Relaxed point defects in Ga2MnF6 (Pnma)

Each is one defect in a periodic cell, named by the atoms that it adds and removes. Nearby atoms may have rearranged, and its site needn't be the most stable one. Unless it was free, the lattice is the bulk crystal's, which may come from another functional.

One Ga vacancy (F48Ga15Mn8, net moment 1 μB), relaxed in r2SCAN:
71
Lattice="7.079 -7.3821 0 -7.079 -7.3821 0 -21.2371 0 -9.972" pbc="T T T"
Ga -21.205 -14.695 -9.932
Ga -21.319 -10.961 -9.905
Ga -21.26 -3.618 -9.932
F -19.418 -4.002 -9.654
F -20.956 -9.093 -9.555
F -20.77 -1.778 -9.475
Ga -18.003 -2.082 -9.292
F -19.603 -11.39 -9.225
F -19.692 -6.729 -9.194
F -19.575 -14.147 -9.07
Ga -17.895 -9.469 -9.149
F -17.288 -5.366 -8.613
F -17.347 -12.645 -8.426
F -15.113 -7.212 -8.376
F -22.221 -7.088 -8.422
F -14.41 -11.581 -8.175
F -14.976 -3.798 -8.232
Mn -19.282 -5.387 -7.693
Mn -11.961 -5.436 -7.747
Mn -15.635 -5.543 -7.266
Mn -15.645 -12.998 -7.123
F -13.524 -5.644 -6.883
F -18.354 -7.037 -6.737
F -11.124 -7.006 -6.706
F -11.514 -11.2 -6.597
F -11.579 -3.961 -6.574
F -13.686 -13.102 -6.184
Ga -7.535 -9.189 -5.774
F -16.076 -4.154 -5.778
F -9.093 -4.154 -5.806
Ga -14.247 -8.868 -5.704
F -15.973 -6.951 -5.651
F -10.171 -9.223 -5.404
F -8.886 -6.951 -5.427
F -10.291 -1.856 -5.313
Ga -17.7 -7.374 -5.052
Ga -10.604 -11.059 -4.967
Ga -10.667 -7.389 -4.931
Ga -10.674 -3.736 -4.904
F -11.01 -12.909 -4.565
F -12.434 -7.911 -4.542
F -11.019 -5.574 -4.484
F -5.267 -7.734 -4.354
F -12.199 -10.593 -4.117
F -5.177 -10.568 -4.123
Ga -6.772 -5.644 -4.113
F -7.651 -8.938 -3.686
F -7.544 -1.678 -3.64
F -9.724 -10.956 -3.307
F -2.896 -7.562 -3.257
F -9.727 -3.596 -3.315
F -10.276 -7.878 -3.179
Mn -5.686 -9.1 -2.767
Mn -5.528 -1.724 -2.698
Mn -2.018 -9.336 -2.304
Mn -9.095 -9.374 -2.163
F -6.895 -10.482 -1.741
F -6.567 -3.271 -1.662
F 0.86 -7.493 -1.646
Ga -3.088 -5.986 -1.609
F -4.04 -9.318 -1.461
F -6.068 -7.447 -1.538
F -4.016 -2.065 -1.242
F -1.688 -7.703 -0.931
F -1.515 -0.438 -0.891
Ga 3.746 -5.593 -0.716
F -1.836 -10.56 -0.582
F -0.441 -5.42 -0.529
F -0.406 -12.84 -0.314
F -1.821 -3.132 -0.216
Ga -0.041 -7.261 -0.047
